Relaxed structures: In0.1875Al0.75Ga0.0625As/AlAs on In0.1875Al0.75Ga0.0625As(001)

Each layer is strained to the substrate's lattice, and an alloy is one quasirandom cell.

Bulk In0.1875Al0.75Ga0.0625As, strained in its (001) plane (12 Al, 16 As, 1 Ga and 3 In atoms), relaxed in r2SCAN+rVV10:
32
Lattice="8.1218 0 0 0 8.1218 0 0 0 11.4727" pbc="T T T"
Ga 0.017 4.08 0.738
Al 4.049 4.075 0.736
In 0.012 8.101 0.743
Al 4.046 8.102 0.748
As 6.08 4.061 2.131
As 5.994 0 2.237
As 2.047 4.075 2.154
As 2.127 8.115 2.26
Al 2.059 2.063 3.588
Al 6.062 2.06 3.584
Al 2.057 6.065 3.584
Al 6.059 6.062 3.581
As 0 2.127 4.933
As 0.007 5.995 4.909
As 4.061 2.041 5.041
As 4.047 6.08 5.018
Al 0.019 4.076 6.422
Al 4.047 4.074 6.429
In 0.02 8.109 6.429
Al 4.041 8.107 6.436
As 6.086 4.16 7.775
As 2.044 4.062 7.863
As 5.995 8.024 7.888
As 2.127 0.002 7.976
Al 2.064 2.064 9.323
In 6.057 2.065 9.322
Al 2.061 6.06 9.323
Al 6.06 6.055 9.321
As 8.121 5.997 10.671
As 0.095 2.124 10.756
As 4.061 6.079 10.779
As 3.961 2.035 10.866

Bulk AlAs, strained in its (001) plane (AlAs), relaxed in r2SCAN+rVV10:
{"group": "I-4m2", "cell": {"a": 4.061, "c": 5.593}, "sites": [["Al", "2a", 0, 0, 0], ["As", "2d", 0, 0.5, 0.75]]}

A superlattice of the two layers (42 Al, 48 As, 2 Ga and 4 In atoms), relaxed in r2SCAN:
96
Lattice="8.1218 0 0 0 8.1218 0 0 0 33.987" pbc="T T T"
Al 4.064 4.057 0.711
Ga 8.12 4.058 0.744
Al 4.065 0.003 0.753
In 8.119 0.004 0.759
As 2.054 4.052 2.13
As 6.068 4.058 2.146
As 2.131 0.011 2.251
As 5.991 0.004 2.266
Al 2.063 2.064 3.598
Al 6.058 2.063 3.606
Al 2.061 6.06 3.559
Al 6.056 6.06 3.594
As 0.003 2.129 4.943
As 0.017 5.992 4.905
As 4.037 6.079 5.02
As 4.057 2.042 5.059
Al 0.022 4.079 6.43
Al 4.043 4.077 6.44
In 0.024 8.105 6.436
Al 4.038 8.104 6.447
As 6.086 4.162 7.784
As 2.043 4.063 7.877
As 5.994 8.022 7.899
As 2.128 0.002 7.992
Al 2.066 2.067 9.341
In 6.054 2.068 9.337
Al 2.063 6.058 9.338
Al 6.058 6.053 9.335
As -0.001 5.996 10.68
As 0.096 2.125 10.771
As 4.06 6.071 10.8
As 3.959 2.043 10.893
Ga 0.02 4.083 12.226
In 0.016 8.098 12.228
Al 4.043 8.099 12.234
Al 4.045 4.078 12.255
As 6.096 4.065 13.635
As 2.029 4.084 13.674
As 5.994 8.118 13.713
As 2.128 8.104 13.751
Al 2.041 2.049 15.08
Al 6.081 2.047 15.067
Al 2.041 6.077 15.116
Al 6.08 6.075 15.077
As 8.118 2.028 16.463
As 4.065 2.052 16.491
As 4.071 6.071 16.508
As 8.111 6.095 16.479
Al 4.065 0.004 17.875
Al 8.118 0.004 17.875
Al 4.065 4.058 17.912
Al 8.118 4.058 17.874
As 2.029 0.002 19.273
As 6.092 0.003 19.281
As 2.021 4.059 19.287
As 6.101 4.058 19.295
Al 2.027 2.029 20.683
Al 6.094 2.029 20.689
Al 2.027 6.093 20.681
Al 6.095 6.093 20.684
As 0.001 2.028 22.088
As 4.059 2.03 22.083
As 0.001 6.094 22.085
As 4.06 6.092 22.08
Al 0 0 23.486
Al 4.06 0 23.483
Al 0 4.061 23.485
Al 4.06 4.061 23.484
As 2.029 0 24.883
As 6.092 0 24.882
As 2.03 4.061 24.886
As 6.091 4.061 24.885
Al 2.028 2.028 26.284
Al 6.093 2.028 26.284
Al 2.029 6.094 26.284
Al 6.093 6.094 26.284
As 0 2.029 27.689
As 4.061 2.021 27.678
As 0 6.093 27.688
As 4.061 6.1 27.677
Al 0 -0.001 29.095
Al 4.06 -0.001 29.093
Al 0 4.061 29.088
Al 4.06 4.061 29.056
As 2.05 4.061 30.467
As 6.072 4.062 30.465
As 2.029 8.121 30.501
As 6.093 8.121 30.498
Al 2.048 2.046 31.884
Al 6.073 2.046 31.88
Al 2.048 6.076 31.886
Al 6.073 6.076 31.883
As 8.119 2.124 33.231
As 8.12 5.997 33.236
As 4.064 2.021 33.309
As 4.062 6.101 33.316
